Relaxed structures from a DFT study of Ga on Si's site at the 90° Shockley partial in Si (Fd-3m)

They can include metastable forms and reference structures, such as a clean host or a free molecule. Learned potentials proposed many of the starting structures, and made any amorphous part.

The defect in the dipole's cell (GaSi575, charge -1), relaxed in r2SCAN:
576
Lattice="18.8433 -18.9121 -0.0004 21.0148 18.9121 -0.0003 0 0 15.3992" pbc="T T T"
Si 23.083 -12.99 0.045
Si 18.67 -12.201 0.041
Si 25.255 -12.157 0.036
Si 11.929 -9.849 0.035
Si 14.168 -9.047 0.001
Si 9.705 -5.785 0.049
Si 30.716 5.794 0.05
Si 28.494 9.861 0.034
Si 15.169 12.167 0.035
Si 21.752 12.213 0.041
Si 17.34 13.003 0.044
Si 21.005 -16.15 0.106
Si 16.55 -15.349 0.096
Si 16.454 -12.988 0.051
Si 7.474 -6.652 0.054
Si 9.694 -3.369 0.069
Si 31.786 -2.899 0.118
Si 5.064 -2.746 0.112
Si 35.354 2.758 0.112
Si 8.647 2.898 0.129
Si 30.723 3.376 0.071
Si 4.338 3.57 0.104
Si 32.946 6.664 0.054
Si 23.967 13.002 0.051
Si 17.239 15.356 0.103
Si 23.867 15.361 0.096
Si 19.415 16.164 0.105
Si 37.938 -0.391 0.197
Si 2.478 0.405 0.198
Si 4.736 -0.39 0.264
Si 35.679 0.4 0.264
Si 31.342 -0.622 0.508
Si 9.089 0.62 0.534
Si 29.104 -0.605 1.4
Si 11.36 0.629 1.422
Si 15.745 -0.395 1.687
Si 22.408 -0.381 1.74
Si 18.007 0.395 1.749
Si 24.668 0.396 1.701
Si 26.375 -5.913 1.84
Si 26.442 -3.573 1.804
Si 13.149 -3.471 1.822
Si 19.903 -3.539 1.822
Si 28.659 -2.882 1.765
Si 15.45 -2.74 1.816
Si 22.137 -2.732 1.813
Si 18.29 2.744 1.811
Si 24.988 2.743 1.823
Si 11.777 2.91 1.782
Si 20.527 3.548 1.824
Si 27.29 3.491 1.841
Si 13.992 3.595 1.8
Si 14.055 5.933 1.84
Si 15.294 -9.837 1.93
Si 21.948 -9.842 1.916
Si 28.521 -9.796 1.862
Si 17.526 -9.053 1.917
Si 24.144 -9.033 1.905
Si 30.737 -6.787 1.859
Si 17.561 -6.69 1.874
Si 24.169 -6.689 1.863
Si 13.085 -5.851 1.879
Si 19.793 -5.899 1.864
Si 20.634 5.908 1.864
Si 27.336 5.868 1.872
Si 16.261 6.702 1.863
Si 22.868 6.7 1.875
Si 9.687 6.8 1.858
Si 16.282 9.046 1.905
Si 22.899 9.064 1.917
Si 11.905 9.809 1.863
Si 18.478 9.855 1.916
Si 25.13 9.851 1.93
Si 17.692 -16.141 2.029
Si 19.889 -15.348 2.022
Si 13.089 -13.017 1.985
Si 19.785 -12.992 1.973
Si 15.315 -12.209 1.97
Si 21.983 -12.196 1.963
Si 10.814 -9.021 1.961
Si 10.828 -6.617 1.961
Si 32.917 -5.983 1.965
Si 6.317 -5.884 1.984
Si 32.856 -3.653 2.038
Si 6.243 -3.511 2.023
Si 34.982 -2.755 2.037
Si 8.464 -2.647 2.031
Si 31.947 2.656 2.035
Si 5.437 2.77 2.039
Si 34.169 3.52 2.022
Si 7.566 3.662 2.041
Si 7.508 5.994 1.967
Si 29.596 6.633 1.962
Si 29.61 9.036 1.959
Si 18.439 12.209 1.963
Si 25.104 12.221 1.969
Si 20.637 13.005 1.972
Si 20.53 15.361 2.022
Si 22.727 16.154 2.029
Si 1.406 -0.398 2.116
Si 39.012 0.411 2.115
Si 34.603 -0.408 2.213
Si 5.804 0.423 2.213
Si 8.084 -0.309 2.393
Si 32.315 0.311 2.389
Si 12.375 -0.303 3.417
Ga 28.056 0.334 3.402
Si 25.744 -0.406 3.591
Si 14.669 0.405 3.587
Si 29.642 -3.736 3.728
Si 16.555 -3.536 3.747
Si 23.202 -3.538 3.74
Si 18.816 -2.749 3.744
Si 25.412 -2.735 3.716
Si 12.025 -2.645 3.74
Si 19.085 -0.398 3.68
Si 21.341 0.407 3.681
Si 15 2.748 3.716
Si 21.616 2.758 3.744
Si 17.223 3.538 3.74
Si 23.879 3.545 3.748
Si 10.774 3.758 3.733
Si 18.637 -9.842 3.847
Si 25.227 -9.822 3.835
Si 20.851 -9.05 3.836
Si 27.423 -9.045 3.789
Si 14.201 -6.662 3.808
Si 20.883 -6.693 3.794
Si 27.426 -6.725 3.769
Si 29.644 -6.042 3.769
Si 16.455 -5.898 3.794
Si 23.095 -5.89 3.782
Si 28.421 2.689 3.756
Si 17.327 5.895 3.782
Si 23.976 5.909 3.795
Si 10.78 6.063 3.771
Si 13 6.739 3.769
Si 19.542 6.699 3.794
Si 26.23 6.679 3.809
Si 13.002 9.059 3.789
Si 19.572 9.058 3.836
Si 15.199 9.834 3.835
Si 21.787 9.852 3.847
Si 16.55 -15.349 3.945
Si 16.454 -12.989 3.901
Si 23.082 -12.99 3.895
Si 18.668 -12.202 3.891
Si 25.255 -12.156 3.885
Si 11.935 -9.838 3.885
Si 14.173 -9.041 3.851
Si 7.474 -6.653 3.904
Si 9.705 -5.785 3.898
Si 9.695 -3.369 3.919
Si 30.727 3.413 3.92
Si 30.731 5.815 3.899
Si 32.955 6.68 3.904
Si 26.255 9.059 3.851
Si 28.494 9.86 3.884
Si 15.167 12.168 3.885
Si 21.752 12.213 3.891
Si 17.339 13.004 3.894
Si 23.967 13.001 3.9
Si 23.868 15.361 3.946
Si 21.005 -16.15 3.955
Si 31.773 -2.885 3.974
Si 5.064 -2.746 3.961
Si 37.941 -0.39 4.046
Si 2.478 0.405 4.047
Si 35.353 2.759 3.959
Si 8.647 2.898 3.978
Si 4.338 3.57 3.953
Si 17.237 15.358 3.952
Si 19.414 16.164 3.955
Si 4.736 -0.39 4.114
Si 35.683 0.403 4.109
Si 31.318 -0.615 4.392
Si 9.089 0.62 4.383
Si 29.063 -0.638 5.294
Si 11.36 0.629 5.272
Si 15.745 -0.395 5.537
Si 24.671 0.397 5.528
Si 26.438 -3.581 5.643
Si 28.658 -2.902 5.646
Si 22.412 -0.382 5.607
Si 18.008 0.395 5.599
Si 11.777 2.91 5.632
Si 13.992 3.595 5.649
Si 28.521 -9.796 5.711
Si 30.736 -6.785 5.706
Si 17.561 -6.69 5.724
Si 24.167 -6.692 5.712
Si 13.086 -5.851 5.729
Si 19.794 -5.899 5.714
Si 26.371 -5.919 5.69
Si 13.149 -3.471 5.673
Si 19.904 -3.539 5.673
Si 15.45 -2.74 5.666
Si 22.139 -2.733 5.66
Si 18.29 2.744 5.661
Si 24.986 2.745 5.664
Si 20.527 3.549 5.673
Si 27.285 3.503 5.667
Si 14.055 5.933 5.689
Si 20.635 5.909 5.714
Si 27.335 5.875 5.74
Si 16.261 6.702 5.712
Si 22.868 6.7 5.724
Si 9.687 6.8 5.707
Si 11.905 9.81 5.711
Si 13.092 -13.013 5.834
Si 19.785 -12.992 5.822
Si 15.318 -12.207 5.82
Si 21.983 -12.197 5.813
Si 15.295 -9.836 5.78
Si 21.947 -9.843 5.766
Si 17.527 -9.053 5.768
Si 10.815 -9.02 5.811
Si 24.143 -9.035 5.755
Si 10.828 -6.617 5.812
Si 32.915 -5.979 5.815
Si 6.317 -5.883 5.834
Si 7.508 5.994 5.816
Si 29.597 6.636 5.811
Si 16.282 9.046 5.754
Si 29.61 9.038 5.812
Si 22.899 9.064 5.767
Si 18.478 9.855 5.766
Si 25.13 9.851 5.78
Si 18.439 12.209 5.812
Si 25.105 12.221 5.819
Si 20.637 13.005 5.822
Si 17.692 -16.141 5.878
Si 19.889 -15.348 5.872
Si 32.852 -3.647 5.886
Si 6.243 -3.511 5.873
Si 34.981 -2.753 5.886
Si 8.464 -2.647 5.88
Si 31.957 2.667 5.873
Si 5.437 2.77 5.888
Si 34.177 3.525 5.873
Si 7.566 3.662 5.89
Si 20.531 15.361 5.871
Si 22.728 16.155 5.878
Si 1.407 -0.397 5.966
Si 39.013 0.411 5.964
Si 34.62 -0.404 6.061
Si 5.804 0.423 6.062
Si 8.084 -0.309 6.242
Si 32.34 0.326 6.232
Si 12.374 -0.304 7.267
Si 28.061 0.305 7.264
Si 25.758 -0.39 7.43
Si 14.668 0.405 7.437
Si 19.08 -0.398 7.533
Si 21.333 0.408 7.533
Si 27.422 -9.05 7.64
Si 20.887 -6.688 7.644
Si 27.425 -6.73 7.619
Si 29.647 -6.065 7.628
Si 16.453 -5.901 7.644
Si 23.102 -5.883 7.632
Si 29.648 -3.765 7.588
Si 16.553 -3.538 7.597
Si 23.208 -3.526 7.589
Si 18.814 -2.75 7.594
Si 25.431 -2.736 7.562
Si 12.025 -2.645 7.589
Si 15 2.748 7.565
Si 28.397 2.653 7.583
Si 21.614 2.76 7.594
Si 17.223 3.538 7.589
Si 23.879 3.546 7.592
Si 10.774 3.758 7.583
Si 17.327 5.894 7.632
Si 23.974 5.911 7.645
Si 10.78 6.063 7.62
Si 13 6.739 7.618
Si 19.542 6.699 7.643
Si 13.003 9.059 7.638
Si 23.082 -12.991 7.745
Si 18.671 -12.2 7.742
Si 25.255 -12.157 7.735
Si 11.93 -9.847 7.734
Si 18.639 -9.84 7.698
Si 25.226 -9.824 7.685
Si 14.169 -9.046 7.701
Si 20.854 -9.046 7.686
Si 14.199 -6.666 7.658
Si 9.705 -5.784 7.749
Si 30.717 5.797 7.747
Si 26.225 6.689 7.663
Si 19.572 9.058 7.685
Si 26.253 9.066 7.705
Si 15.2 9.834 7.684
Si 21.787 9.852 7.697
Si 28.494 9.862 7.735
Si 15.168 12.168 7.733
Si 21.753 12.213 7.74
Si 17.34 13.004 7.743
Si 23.967 13.002 7.75
Si 21.005 -16.15 7.805
Si 16.554 -15.347 7.796
Si 16.456 -12.987 7.751
Si 7.474 -6.652 7.754
Si 9.695 -3.369 7.769
Si 31.769 -2.887 7.823
Si 5.065 -2.746 7.811
Si 35.358 2.76 7.81
Si 8.647 2.898 7.827
Si 30.726 3.38 7.766
Si 4.338 3.569 7.803
Si 32.948 6.666 7.753
Si 17.238 15.357 7.799
Si 23.868 15.361 7.795
Si 19.416 16.164 7.804
Si 37.945 -0.391 7.898
Si 2.48 0.405 7.897
Si 4.737 -0.39 7.963
Si 35.689 0.404 7.962
Si 31.328 -0.605 8.22
Si 9.088 0.62 8.233
Si 29.06 -0.614 9.125
Si 11.358 0.628 9.121
Si 15.743 -0.396 9.388
Si 22.418 -0.383 9.448
Si 24.683 0.403 9.384
Si 26.373 -5.921 9.539
Si 26.435 -3.582 9.497
Si 13.148 -3.473 9.523
Si 19.904 -3.539 9.523
Si 28.652 -2.9 9.482
Si 15.449 -2.741 9.516
Si 22.141 -2.733 9.511
Si 18.004 0.395 9.45
Si 18.288 2.744 9.511
Si 24.977 2.75 9.515
Si 11.777 2.909 9.481
Si 20.526 3.55 9.523
Si 27.279 3.481 9.519
Si 13.992 3.594 9.498
Si 14.055 5.931 9.538
Si 15.294 -9.837 9.63
Si 21.948 -9.842 9.616
Si 28.521 -9.799 9.562
Si 17.526 -9.053 9.617
Si 24.144 -9.035 9.605
Si 30.741 -6.797 9.561
Si 17.561 -6.69 9.574
Si 24.167 -6.691 9.562
Si 13.085 -5.853 9.579
Si 19.794 -5.898 9.564
Si 20.633 5.909 9.564
Si 27.338 5.864 9.579
Si 16.261 6.701 9.561
Si 22.866 6.701 9.574
Si 9.687 6.797 9.558
Si 16.283 9.045 9.602
Si 22.898 9.065 9.617
Si 11.907 9.801 9.565
Si 18.478 9.854 9.615
Si 25.128 9.855 9.633
Si 17.694 -16.14 9.729
Si 19.891 -15.347 9.722
Si 13.09 -13.017 9.684
Si 19.786 -12.992 9.673
Si 15.317 -12.209 9.67
Si 21.984 -12.196 9.663
Si 10.813 -9.024 9.661
Si 10.826 -6.619 9.661
Si 32.917 -5.982 9.664
Si 6.316 -5.883 9.685
Si 32.854 -3.649 9.734
Si 6.243 -3.511 9.723
Si 34.984 -2.758 9.735
Si 8.464 -2.647 9.73
Si 31.956 2.656 9.727
Si 5.437 2.77 9.739
Si 34.177 3.522 9.722
Si 7.566 3.661 9.74
Si 7.508 5.993 9.666
Si 29.596 6.63 9.661
Si 29.609 9.035 9.661
Si 18.44 12.209 9.661
Si 25.103 12.224 9.671
Si 20.638 13.005 9.671
Si 20.532 15.361 9.72
Si 22.729 16.155 9.728
Si 1.41 -0.397 9.816
Si 39.018 0.412 9.815
Si 34.618 -0.41 9.908
Si 5.804 0.423 9.912
Si 8.084 -0.309 10.093
Si 32.335 0.316 10.082
Si 12.372 -0.304 11.116
Si 28.05 0.311 11.113
Si 25.754 -0.392 11.289
Si 14.665 0.405 11.286
Si 29.65 -3.748 11.434
Si 16.553 -3.538 11.447
Si 23.207 -3.526 11.44
Si 18.815 -2.75 11.444
Si 25.43 -2.737 11.417
Si 12.023 -2.646 11.439
Si 19.084 -0.398 11.38
Si 21.342 0.408 11.38
Si 14.999 2.748 11.415
Si 28.396 2.655 11.441
Si 21.613 2.76 11.444
Si 17.222 3.538 11.44
Si 23.876 3.547 11.448
Si 10.774 3.756 11.433
Si 18.639 -9.84 11.547
Si 25.227 -9.823 11.535
Si 20.854 -9.046 11.536
Si 27.424 -9.048 11.489
Si 14.198 -6.666 11.508
Si 20.887 -6.687 11.494
Si 27.427 -6.728 11.469
Si 29.647 -6.054 11.471
Si 16.453 -5.901 11.494
Si 23.102 -5.883 11.483
Si 17.326 5.895 11.482
Si 23.972 5.911 11.494
Si 10.781 6.061 11.471
Si 13.001 6.733 11.469
Si 19.54 6.699 11.493
Si 26.227 6.678 11.509
Si 13.006 9.051 11.489
Si 19.571 9.058 11.535
Si 15.201 9.831 11.532
Si 21.786 9.853 11.547
Si 16.553 -15.348 11.645
Si 16.455 -12.988 11.601
Si 23.083 -12.99 11.595
Si 18.67 -12.2 11.591
Si 25.256 -12.156 11.585
Si 11.929 -9.849 11.584
Si 14.168 -9.048 11.551
Si 7.473 -6.653 11.604
Si 9.704 -5.786 11.598
Si 9.694 -3.37 11.619
Si 30.728 3.377 11.618
Si 30.716 5.795 11.598
Si 32.947 6.664 11.603
Si 26.254 9.06 11.551
Si 28.493 9.86 11.584
Si 15.171 12.164 11.581
Si 21.752 12.213 11.591
Si 17.342 13.002 11.592
Si 23.966 13.004 11.6
Si 17.242 15.355 11.649
Si 23.867 15.363 11.646
Si 21.006 -16.15 11.656
Si 31.777 -2.889 11.674
Si 5.064 -2.745 11.661
Si 37.945 -0.391 11.744
Si 2.48 0.405 11.748
Si 35.356 2.758 11.66
Si 8.647 2.897 11.678
Si 4.339 3.57 11.653
Si 19.418 16.163 11.653
Si 4.737 -0.39 11.814
Si 35.688 0.402 11.808
Si 31.333 -0.609 12.074
Si 9.089 0.619 12.084
Si 29.061 -0.613 12.964
Si 11.359 0.628 12.972
Si 15.741 -0.396 13.235
Si 24.684 0.404 13.245
Si 28.655 -2.898 13.335
Si 22.418 -0.383 13.3
Si 18.003 0.395 13.296
Si 11.777 2.909 13.332
Si 13.992 3.593 13.349
Si 28.522 -9.798 13.412
Si 30.742 -6.796 13.404
Si 17.561 -6.69 13.423
Si 24.168 -6.69 13.413
Si 13.084 -5.853 13.429
Si 19.794 -5.898 13.414
Si 26.374 -5.92 13.39
Si 26.437 -3.581 13.352
Si 13.148 -3.473 13.372
Si 19.904 -3.539 13.373
Si 15.449 -2.741 13.365
Si 22.14 -2.733 13.362
Si 18.288 2.744 13.361
Si 24.977 2.751 13.369
Si 20.526 3.55 13.374
Si 27.278 3.483 13.378
Si 14.055 5.931 13.39
Si 20.633 5.909 13.413
Si 27.337 5.864 13.429
Si 16.261 6.701 13.412
Si 22.866 6.7 13.425
Si 9.687 6.798 13.407
Si 11.908 9.802 13.41
Si 13.089 -13.017 13.534
Si 19.786 -12.992 13.522
Si 15.316 -12.209 13.52
Si 21.983 -12.196 13.513
Si 15.294 -9.838 13.48
Si 21.948 -9.842 13.466
Si 17.526 -9.053 13.467
Si 10.813 -9.024 13.51
Si 24.144 -9.034 13.455
Si 10.826 -6.619 13.511
Si 32.92 -5.988 13.51
Si 6.316 -5.883 13.534
Si 7.508 5.993 13.516
Si 29.596 6.629 13.512
Si 16.283 9.045 13.454
Si 29.609 9.034 13.51
Si 22.898 9.064 13.467
Si 18.478 9.854 13.466
Si 25.128 9.854 13.478
Si 18.44 12.209 13.512
Si 25.103 12.224 13.518
Si 20.637 13.005 13.522
Si 17.692 -16.141 13.579
Si 19.89 -15.348 13.572
Si 32.862 -3.659 13.583
Si 6.242 -3.511 13.573
Si 34.988 -2.76 13.583
Si 8.464 -2.647 13.58
Si 31.956 2.655 13.581
Si 5.438 2.77 13.589
Si 34.176 3.521 13.572
Si 7.567 3.662 13.59
Si 20.531 15.361 13.571
Si 22.728 16.155 13.579
Si 1.407 -0.397 13.666
Si 39.012 0.411 13.666
Si 34.622 -0.411 13.755
Si 5.804 0.423 13.763
Si 8.084 -0.31 13.943
Si 32.344 0.315 13.932
Si 12.374 -0.304 14.967
Si 28.064 0.305 14.961
Si 25.761 -0.39 15.149
Si 14.668 0.405 15.137
Si 19.078 -0.398 15.225
Si 21.33 0.409 15.226
Si 27.423 -9.047 15.338
Si 20.888 -6.687 15.343
Si 27.428 -6.727 15.32
Si 29.65 -6.059 15.315
Si 16.453 -5.901 15.343
Si 23.102 -5.882 15.333
Si 29.657 -3.758 15.281
Si 16.552 -3.538 15.296
Si 23.208 -3.525 15.291
Si 18.813 -2.75 15.293
Si 25.431 -2.735 15.269
Si 12.024 -2.645 15.289
Si 15 2.748 15.266
Si 28.394 2.65 15.297
Si 21.615 2.759 15.294
Si 17.223 3.538 15.29
Si 23.88 3.544 15.305
Si 10.774 3.758 15.283
Si 17.327 5.895 15.332
Si 23.974 5.909 15.344
Si 10.78 6.063 15.321
Si 13 6.738 15.319
Si 19.541 6.699 15.344
Si 13.003 9.058 15.34
Si 18.639 -9.84 15.397
Si 25.227 -9.823 15.384
Si 20.854 -9.046 15.386
Si 14.198 -6.666 15.358
Si 26.225 6.686 15.357
Si 19.572 9.058 15.386
Si 26.253 9.064 15.397
Si 15.2 9.833 15.384
Si 21.786 9.852 15.397
